Relaxed surfaces of IrLi3In4Pd4Cd4 (P4/mmm)

Miller indices refer to the conventional cell with roughly a = 4.5 Å, c = 13.1 Å. A slab's termination, or an adsorbate's site, needn't be the most stable one. Unless it was free, the lattice is the bulk crystal's, which may come from another functional.

A (001) slab (4 Cd, 4 In, 1 Ir, 3 Li and 4 Pd atoms), relaxed in RPBE with the first 10 atoms held:
16
Lattice="4.6841 0 0 0 4.6841 0 0 0 26.0124" pbc="T T F"
Cd 2.342 0 5.956
Cd 0 2.342 5.956
Pd 2.342 2.342 7.533
Pd 0 0 7.566
Cd 2.342 0 9.239
Cd 0 2.342 9.239
Li 0 0 10.938
Pd 2.342 2.342 11.012
In 2.342 0 12.611
In 0 2.342 12.611
Ir 0 0 14.211
Li 2.342 2.342 14.244
In 2.342 0 15.906
In 0 2.342 15.906
Pd 2.342 2.342 17.306
Li 0 0 17.744

A (001) slab with C added as an adsorbate (1 C, 8 Cd, 8 In, 2 Ir, 6 Li and 8 Pd atoms), relaxed in RPBE with the first 20 atoms held:
33
Lattice="4.6841 4.6841 0 -4.6841 4.6841 0 0 0 26.0124" pbc="T T F"
Cd 0 2.342 5.956
Cd -2.342 4.684 5.956
Cd 2.342 4.684 5.956
Cd 0 7.026 5.956
Pd -2.342 2.342 7.533
Pd 2.342 2.342 7.533
Pd 0 0 7.566
Pd 0 4.684 7.566
Cd 0 2.342 9.239
Cd -2.342 4.684 9.239
Cd 2.342 4.684 9.239
Cd 0 7.026 9.239
Li 0 0 10.938
Li 0 4.684 10.938
Pd -2.342 2.342 11.012
Pd 2.342 2.342 11.012
In 0 2.342 12.611
In -2.342 4.684 12.611
In 2.342 4.684 12.611
In 0 7.026 12.611
Ir 0.094 4.684 14.243
Ir 4.59 4.684 14.243
Li 2.342 2.607 14.366
Li 2.342 6.761 14.366
In -2.342 4.684 15.575
In 0 2.342 16.029
In 0 7.026 16.029
In 2.342 4.684 16.377
Pd -2.342 2.754 17.511
Pd -2.342 6.615 17.511
C -2.342 4.684 18.045
Li -4.523 4.684 18.058
Li -0.161 4.684 18.058

A (001) slab with C added as an adsorbate (1 C, 8 Cd, 8 In, 2 Ir, 6 Li and 8 Pd atoms), relaxed in RPBE with the first 20 atoms held:
33
Lattice="4.6841 4.6841 0 -4.6841 4.6841 0 0 0 26.0124" pbc="T T F"
Li 0 0 5.759
Li 0 4.684 5.759
Pd -2.342 2.342 6.181
Pd 2.342 2.342 6.181
In 0 2.342 7.589
In -2.342 4.684 7.589
In 2.342 4.684 7.589
In 0 7.026 7.589
Ir 0 0 9.257
Li -2.342 2.342 9.257
Li 2.342 2.342 9.257
Ir 0 4.684 9.257
In 0 2.342 10.901
In -2.342 4.684 10.901
In 2.342 4.684 10.901
In 0 7.026 10.901
Pd -2.342 2.342 12.5
Pd 2.342 2.342 12.5
Li 0 0 12.574
Li 0 4.684 12.574
Cd 0.088 2.342 14.287
Cd 2.342 4.596 14.287
Cd -2.342 4.772 14.287
Cd -0.088 7.026 14.287
Pd -2.342 2.342 15.646
Pd 0 0 15.915
Pd 0 4.684 15.915
Pd 2.342 2.342 16.2
Cd -0.031 2.342 17.624
Cd -2.342 4.653 17.624
Cd 2.342 4.715 17.624
Cd 0.031 7.026 17.624
C -2.342 2.342 17.775

A (001) slab (8 Cd, 8 In, 2 Ir, 6 Li and 8 Pd atoms), relaxed in RPBE with the first 20 atoms held:
32
Lattice="4.6841 4.6841 0 -4.6841 4.6841 0 0 0 26.0124" pbc="T T F"
Cd 0 2.342 5.956
Cd -2.342 4.684 5.956
Cd 2.342 4.684 5.956
Cd 0 7.026 5.956
Pd -2.342 2.342 7.533
Pd 2.342 2.342 7.533
Pd 0 0 7.566
Pd 0 4.684 7.566
Cd 0 2.342 9.239
Cd -2.342 4.684 9.239
Cd 2.342 4.684 9.239
Cd 0 7.026 9.239
Li 0 0 10.938
Li 0 4.684 10.938
Pd -2.342 2.342 11.012
Pd 2.342 2.342 11.012
In 0 2.342 12.611
In -2.342 4.684 12.611
In 2.342 4.684 12.611
In 0 7.026 12.611
Ir 0 0 14.206
Li -2.342 2.345 14.242
Ir 0 4.684 14.206
Li -2.342 7.023 14.242
In 0 2.342 15.893
In -2.342 4.684 15.895
In 2.342 4.684 15.892
In 0 7.026 15.893
Pd 2.342 2.344 17.296
Pd 2.342 7.024 17.296
Li 0.003 4.684 17.73
Li 4.682 4.684 17.73

A (001) slab (4 Cd, 4 In, 1 Ir, 3 Li and 4 Pd atoms), relaxed in r2SCAN+rVV10 with the first 8 atoms held:
16
Lattice="4.5389 0 0 0 4.5389 0 0 0 25.8142" pbc="T T F"
Cd 2.269 0 10.425
Cd 0 2.269 10.425
Li 0 0 12.085
Pd 2.269 2.269 12.127
In 2.269 0 13.725
In 0 2.269 13.725
Ir 0 0 15.355
Li 2.269 2.269 15.355
Cd 2.269 0 7.207
Cd 0 2.269 7.207
Pd 0 0 8.783
Pd 2.269 2.269 8.765
In 2.269 0 17.017
In 0 2.269 17.017
Pd 2.269 2.269 18.409
Li 0 0 18.948

A (100) slab (12 Cd, 12 In, 3 Ir, 9 Li and 12 Pd atoms), relaxed in r2SCAN+rVV10 with the first 16 atoms held:
48
Lattice="4.5389 0 0 0 13.0938 0 0 0 25.7274" pbc="T T F"
Li 2.269 0 11.729
In 0 1.629 11.729
Pd 2.269 3.228 11.729
Cd 0 4.929 11.729
Pd 2.269 6.547 11.729
Cd 0 8.165 11.729
Pd 2.269 9.866 11.729
In 0 11.465 11.729
Ir 0 0 13.998
In 2.269 1.629 13.998
Li 0 3.27 13.998
Cd 2.269 4.929 13.998
Pd 0 6.547 13.998
Cd 2.269 8.165 13.998
Li 0 9.824 13.998
In 2.269 11.465 13.998
Li 2.269 0 6.704
In 0 1.714 7.076
Cd 0 4.939 7.073
Cd 0 8.155 7.073
In 0 11.38 7.076
Pd 2.269 3.244 7.338
Pd 2.269 9.85 7.338
Pd 2.269 6.547 7.392
In 2.269 1.555 9.396
Li 0 3.239 9.44
Pd 0 6.547 9.406
Li 0 9.855 9.44
In 2.269 11.539 9.396
Ir 0 0 9.518
Cd 2.269 4.902 9.523
Cd 2.269 8.192 9.523
Pd 2.269 6.547 16.232
Li 2.269 0 16.29
In 0 1.663 16.273
Pd 2.269 3.199 16.27
Cd 0 4.866 16.252
Cd 0 8.228 16.252
Pd 2.269 9.895 16.27
In 0 11.431 16.273
Ir 0 0 18.361
Pd 0 6.547 18.364
Cd 2.269 4.962 18.515
Cd 2.269 8.132 18.515
In 2.269 1.522 18.72
In 2.269 11.572 18.72
Li 0 3.186 18.814
Li 0 9.907 18.814

A (101) slab (12 Cd, 12 In, 3 Ir, 9 Li and 12 Pd atoms), relaxed in r2SCAN+rVV10 with the first 22 atoms held:
48
Lattice="4.5389 0 0 0 13.8582 0 0 0 28.3191" pbc="T T F"
Pd 0 4.699 11.479
Li 2.269 11.628 11.479
Cd 2.269 6.228 12.008
In 0 13.168 12.012
Pd 2.269 0.82 12.536
Li 0 7.796 12.552
Cd 0 2.427 13.093
In 2.269 9.346 13.089
Pd 2.269 3.956 13.623
Ir 0 10.885 13.623
Cd 0 5.484 14.153
In 2.269 12.424 14.156
Li 0 0.116 14.694
Pd 2.269 7.092 14.71
Cd 2.269 1.684 15.237
In 0 8.602 15.234
Pd 0 3.213 15.767
Li 2.269 10.142 15.767
Cd 2.269 4.741 16.297
In 0 11.681 16.301
Li 0 6.309 16.841
Pd 2.269 13.191 16.824
Li 2.269 13.117 7.177
In 0 0.926 7.735
Pd 2.269 2.295 8.436
Cd 0 3.946 8.711
In 2.269 10.84 8.798
Ir 0 12.422 9.346
Pd 2.269 5.354 9.469
Cd 0 6.983 9.73
In 2.269 0.04 9.885
Li 0 1.621 10.443
Pd 2.269 8.546 10.477
In 0 10.049 10.794
Cd 2.269 3.142 11.017
Cd 0 0.866 17.335
In 2.269 7.866 17.462
Pd 2.269 2.445 17.844
Ir 0 9.425 17.82
Cd 0 4.062 18.404
In 2.269 10.733 18.612
Pd 2.269 5.634 19.039
Li 0 12.278 19.201
Cd 2.269 0.197 19.519
In 0 7.315 19.535
Pd 0 1.768 19.87
Cd 2.269 3.201 20.475
Li 0 4.941 21.067

A (114) slab (20 Cd, 20 In, 5 Ir, 15 Li and 20 Pd atoms), relaxed in r2SCAN+rVV10:
80
Lattice="6.419 0 0 0 18.3375 0 0 0 23.6109" pbc="T T F"
Li 3.21 13.773 6.019
Li 3.21 0 6.883
Li 3.21 9.191 6.962
In 1.579 16.016 6.999
In 4.84 16.016 6.999
Cd 1.592 6.799 7.125
Cd 4.827 6.799 7.125
In 1.616 11.554 7.104
In 4.803 11.554 7.104
Cd 1.566 2.34 7.257
Cd 4.853 2.34 7.257
Ir 0 13.769 7.255
Pd 0 9.225 7.376
Pd 0 18.269 7.357
Pd 0 4.61 7.528
Pd 3.21 4.572 7.533
In 1.696 13.84 9.305
In 4.723 13.84 9.305
Li 0 7.04 9.395
Li 0 16.103 9.407
Cd 1.644 0.1 9.509
Cd 4.775 0.1 9.509
Pd 3.21 7.031 9.509
In 1.641 9.328 9.491
In 4.778 9.328 9.491
Li 0 11.628 9.488
Pd 3.21 16.135 9.451
Pd 0 2.356 9.595
Pd 3.21 2.413 9.57
Cd 1.589 4.685 9.727
Cd 4.83 4.685 9.727
Ir 3.21 11.554 9.689
Pd 0 13.91 11.545
Li 3.21 13.904 11.601
Pd 0 0.181 11.805
Pd 3.21 0.181 11.805
In 1.572 7.055 11.76
In 4.847 7.055 11.76
Ir 0 9.35 11.805
Li 3.21 9.35 11.805
Cd 1.603 16.24 11.751
Cd 4.816 16.24 11.751
Cd 1.603 2.46 11.86
Cd 4.816 2.46 11.86
In 1.572 11.645 11.85
In 4.847 11.645 11.85
Li 3.21 4.795 12.01
Pd 0 4.79 12.065
Ir 3.21 7.145 13.922
Cd 1.589 14.014 13.884
Cd 4.83 14.014 13.884
Pd 0 16.343 14.016
Pd 3.21 16.287 14.041
Cd 1.644 0.262 14.102
Cd 4.775 0.262 14.102
Li 0 7.072 14.123
In 1.641 9.371 14.12
In 4.778 9.371 14.12
Pd 3.21 11.669 14.102
Li 0 2.596 14.204
Pd 3.21 2.565 14.16
Li 0 11.659 14.216
In 1.696 4.86 14.306
In 4.723 4.86 14.306
Pd 0 14.089 16.083
Pd 3.21 14.127 16.078
Pd 0 9.475 16.235
Pd 0 0.43 16.254
Ir 0 4.93 16.356
Cd 1.566 16.359 16.353
Cd 4.853 16.359 16.353
In 1.616 7.145 16.507
In 4.803 7.145 16.507
Cd 1.592 11.9 16.486
Cd 4.827 11.9 16.486
In 1.579 2.683 16.612
In 4.84 2.683 16.612
Li 3.21 9.508 16.649
Li 3.21 0.361 16.728
Li 3.21 4.926 17.591

A (201) slab (20 Cd, 20 In, 5 Ir, 15 Li and 20 Pd atoms), relaxed in r2SCAN+rVV10 with the first 30 atoms held:
80
Lattice="4.5389 0 0 0 26.5781 0 0 0 25.5607" pbc="T T F"
Pd 0 5.676 10.822
Pd 2.269 18.965 10.822
Cd 2.269 7.269 11.099
Cd 0 20.559 11.099
Li 0 8.905 11.382
Pd 2.269 22.235 11.389
In 2.269 10.521 11.662
In 0 23.81 11.662
Ir 0 12.126 11.94
Li 2.269 25.415 11.94
In 0 0.442 12.219
In 2.269 13.732 12.219
Pd 2.269 2.018 12.492
Li 0 15.348 12.499
Cd 0 3.694 12.782
Cd 2.269 16.983 12.782
Pd 2.269 5.288 13.059
Pd 0 18.577 13.059
Cd 0 6.882 13.335
Cd 2.269 20.171 13.335
Pd 2.269 8.558 13.625
Li 0 21.806 13.618
In 0 10.134 13.898
In 2.269 23.423 13.898
Li 2.269 11.739 14.177
Ir 0 25.028 14.177
In 2.269 0.055 14.455
In 0 13.344 14.455
Li 0 1.671 14.735
Pd 2.269 14.919 14.728
In 2.269 11.359 7.2
Li 2.269 26.197 7.424
In 2.269 14.444 7.546
Ir 0 12.898 7.69
Li 0 16.098 7.709
In 0 1.333 7.761
Pd 2.269 2.788 8.232
Cd 0 4.475 8.217
Cd 2.269 17.799 8.295
Pd 2.269 6.004 8.726
Cd 0 7.644 8.707
Pd 0 19.316 8.713
Cd 2.269 20.901 8.842
Li 0 22.712 8.793
Pd 2.269 9.279 9.22
In 0 10.799 9.349
In 2.269 24.228 9.365
Li 2.269 12.527 9.736
Ir 0 25.787 9.693
In 2.269 0.774 10.004
In 0 14.163 10.006
Pd 2.269 15.683 10.244
Li 0 2.466 10.31
Cd 0 17.32 10.543
Cd 2.269 4.069 10.614
Cd 2.269 3.313 14.962
Cd 0 16.529 14.979
Pd 2.269 18.179 15.222
Pd 0 4.893 15.363
Cd 2.269 6.511 15.488
Cd 0 19.855 15.526
Li 0 8.107 15.834
Pd 2.269 21.542 15.941
In 2.269 9.803 16.185
In 0 23.086 16.174
Ir 0 11.368 16.327
Li 2.269 24.67 16.679
Pd 2.269 1.31 16.817
In 0 26.368 16.849
In 2.269 12.778 16.908
Li 0 14.412 17.227
Cd 2.269 16.227 17.245
Pd 0 17.819 17.335
Cd 0 2.922 17.388
Pd 2.269 4.557 17.36
Cd 2.269 19.312 17.716
Cd 0 6.073 17.949
Pd 2.269 7.74 17.876
Li 0 21.07 18.112
In 0 9.384 18.311

A (102) slab (12 Cd, 12 In, 3 Ir, 9 Li and 12 Pd atoms), relaxed in r2SCAN+rVV10 with the first 16 atoms held:
48
Lattice="4.5389 0 0 0 15.9329 0 0 0 24.651" pbc="T T F"
Cd 2.269 1.465 10.942
Cd 0 5.417 10.92
In 2.269 9.422 10.935
In 0 13.393 10.927
Pd 2.269 14.706 11.838
Pd 0 2.794 11.864
Pd 2.269 6.815 11.89
Ir 0 10.761 11.864
Cd 0 0.172 12.807
Cd 2.269 4.124 12.785
In 0 8.129 12.8
In 2.269 12.1 12.792
Pd 2.269 1.501 13.729
Li 0 5.487 13.731
Li 2.269 9.468 13.729
Li 0 13.448 13.727
In 0 0.039 7.188
In 2.269 12.243 7.188
Cd 2.269 4.05 7.285
Cd 0 7.995 7.337
Pd 2.269 1.368 8.173
Pd 0 5.386 8.192
Ir 0 13.386 8.24
Pd 2.269 9.439 8.251
In 0 10.75 8.89
Cd 0 2.743 8.999
Cd 2.269 6.707 8.968
In 2.269 14.739 8.991
Li 0 0.092 10.037
Pd 2.269 4.079 10.028
Li 0 8.099 10.031
Li 2.269 12.055 10.008
Cd 2.269 14.809 14.564
Cd 0 2.831 14.675
In 2.269 6.797 14.677
In 0 10.807 14.669
Pd 0 0.18 15.638
Ir 0 8.165 15.575
Pd 2.269 12.117 15.59
Pd 2.269 4.215 15.701
Cd 2.269 1.517 16.499
In 0 5.555 16.525
In 2.269 9.44 16.487
Cd 0 13.489 16.626
Pd 2.269 14.841 17.157
Li 0 2.903 17.519
Li 2.269 6.868 17.518
Li 0 10.715 17.478

A (100) slab (24 Cd, 24 In, 6 Ir, 18 Li and 24 Pd atoms), relaxed in r2SCAN+rVV10:
96
Lattice="4.5389 0 0 0 26.1877 0 0 0 27.9968" pbc="T T F"
Li 2.269 0.182 7.103
Cd 0 5.017 7.123
Cd 0 8.091 7.117
In 0 1.905 7.177
In 0 11.335 7.277
Pd 2.269 3.42 7.462
Pd 2.269 6.554 7.53
Pd 2.269 9.65 7.485
Li 0 23.071 8.988
In 2.269 14.456 9.103
Li 0 16.132 9.122
In 2.269 24.686 9.29
Ir 0 0.101 9.356
Cd 2.269 18.029 9.375
Cd 2.269 21.257 9.399
In 2.269 1.693 9.506
Li 0 3.407 9.537
Pd 0 6.551 9.533
In 2.269 11.404 9.482
Ir 0 12.965 9.522
Li 0 9.702 9.564
Pd 0 19.641 9.552
Cd 2.269 4.964 9.726
Cd 2.269 8.13 9.742
Pd 2.269 16.189 11.543
Li 2.269 13.074 11.647
Cd 0 17.88 11.606
Pd 2.269 19.622 11.629
Cd 0 21.38 11.609
Pd 2.269 23.082 11.62
In 0 24.615 11.58
Li 2.269 0.04 11.733
In 0 1.636 11.69
In 0 14.676 11.658
In 0 11.429 11.781
Pd 2.269 3.211 11.873
Cd 0 4.95 11.895
Cd 0 8.135 11.919
Pd 2.269 9.861 11.893
Pd 2.269 6.537 11.983
Cd 2.269 17.948 13.816
Pd 0 19.619 13.775
Cd 2.269 21.292 13.814
In 2.269 14.694 13.906
Li 0 22.991 13.887
In 2.269 24.608 13.931
Ir 0 0.011 13.956
Li 0 3.189 14.025
Ir 0 13.105 14.041
Li 0 16.283 13.972
In 2.269 1.6 14.091
Li 0 9.898 14.11
In 2.269 11.514 14.066
Cd 2.269 4.854 14.181
Pd 0 6.525 14.222
Cd 2.269 8.198 14.183
Pd 2.269 19.631 16.014
Pd 2.269 16.305 16.124
Cd 0 18.044 16.102
Cd 0 21.229 16.078
Pd 2.269 22.954 16.103
In 0 24.523 16.215
In 0 1.583 16.339
Li 2.269 13.134 16.264
In 0 14.73 16.307
Cd 0 4.787 16.391
Pd 2.269 6.528 16.367
Cd 0 8.286 16.388
Pd 2.269 9.989 16.377
In 0 11.521 16.417
Li 2.269 26.168 16.35
Pd 2.269 3.095 16.454
Cd 2.269 18.058 18.271
Cd 2.269 21.224 18.255
Pd 0 6.547 18.444
Li 0 22.796 18.432
In 2.269 14.787 18.491
Li 0 16.5 18.46
Pd 0 19.645 18.464
In 2.269 24.497 18.515
Ir 0 26.059 18.474
Cd 2.269 4.935 18.622
Cd 2.269 8.163 18.598
Ir 0 13.195 18.641
In 2.269 11.592 18.706
In 2.269 1.362 18.894
Li 0 3.038 18.875
Li 0 9.978 19.009
Pd 2.269 16.514 20.535
Pd 2.269 19.648 20.467
Pd 2.269 22.744 20.512
In 0 24.429 20.72
In 0 14.999 20.82
Li 2.269 13.275 20.893
Cd 0 18.111 20.873
Cd 0 21.185 20.88

A (102) slab (24 Cd, 24 In, 6 Ir, 18 Li and 24 Pd atoms), relaxed in r2SCAN+rVV10:
96
Lattice="9.0779 0 0 0 15.9329 0 0 0 25.5748" pbc="T T F"
Li 9.062 2.649 7.233
Li 2.327 14.654 7.217
Li 9.01 10.826 7.294
Pd 2.33 6.69 7.647
In 8.986 15.864 8.047
In 4.607 0.137 8.129
Cd 9.046 7.945 8.103
Cd 4.607 8.089 8.131
In 6.7 12.261 8.077
Cd 2.372 4.008 8.165
Cd 6.741 4.123 8.226
In 2.344 12.019 8.162
Pd 2.19 1.311 8.986
Pd 6.88 1.422 9.036
Pd 0.07 5.32 9.025
Pd 4.496 5.479 9.146
Pd 2.22 9.369 9.135
Pd 6.894 9.478 9.129
Ir 0.031 13.298 9.096
Ir 4.468 13.441 9.172
Cd 6.852 6.718 9.775
In 4.553 10.732 9.787
In 6.811 14.731 9.823
Cd 4.534 2.753 9.859
Cd 0.008 2.763 10.059
In 0.025 10.747 10.075
In 2.223 14.727 10.052
Cd 2.234 6.697 10.228
Li 9.005 0.091 10.901
Li 4.615 8.118 10.914
Li 9.01 8.083 10.901
Li 2.35 12.047 10.947
Li 6.751 12.132 10.9
Li 4.572 0.105 10.958
Pd 2.301 4.013 10.993
Pd 6.767 4.143 10.984
Cd 2.237 1.4 11.826
Cd 6.814 1.503 11.829
Cd 0.007 5.409 11.836
Cd 4.515 5.431 11.901
In 2.264 9.413 11.881
In 6.832 9.488 11.861
In 0.016 13.394 11.856
In 4.516 13.429 11.889
Pd 6.808 14.716 12.62
Pd 4.523 2.77 12.712
Pd 6.801 6.847 12.665
Ir 4.549 10.749 12.672
Pd 9.061 2.818 12.863
Ir 0.01 10.773 12.903
Pd 2.262 14.674 12.909
Pd 2.27 6.806 12.955
Cd 4.546 0.18 13.739
Cd 9.054 0.157 13.674
Cd 2.275 4.085 13.745
Cd 6.776 4.188 13.749
In 4.555 8.127 13.719
In 9.055 8.092 13.686
In 2.293 12.033 13.713
In 6.803 12.108 13.694
Pd 2.228 1.445 14.591
Pd 6.84 1.575 14.582
Li 0.033 5.483 14.617
Li 6.889 9.474 14.628
Li 4.466 5.497 14.674
Li 2.212 9.389 14.675
Li 0.076 13.404 14.661
Li 4.471 13.439 14.674
Cd 6.773 14.824 15.347
Cd 4.547 2.825 15.516
In 6.762 6.794 15.523
In 4.564 10.774 15.5
Cd 9.073 2.836 15.716
In 2.272 6.791 15.752
In 0.014 10.789 15.788
Cd 2.313 14.804 15.8
Pd 9.035 0.109 16.428
Ir 9.007 8.081 16.403
Pd 2.355 12.043 16.446
Pd 6.759 12.153 16.44
Pd 2.341 4.167 16.539
Ir 4.57 8.224 16.479
Pd 4.609 0.268 16.55
Pd 6.729 4.277 16.588
Cd 2.202 1.466 17.349
Cd 6.911 1.581 17.41
In 0.069 5.451 17.446
In 6.883 9.502 17.413
Cd 0.068 13.432 17.444
In 4.447 5.658 17.528
In 2.161 9.26 17.498
Cd 4.507 13.577 17.471
Pd 6.869 14.831 17.928
Li 4.523 2.939 18.342
Li 4.471 10.695 18.281
Li 6.866 6.868 18.358
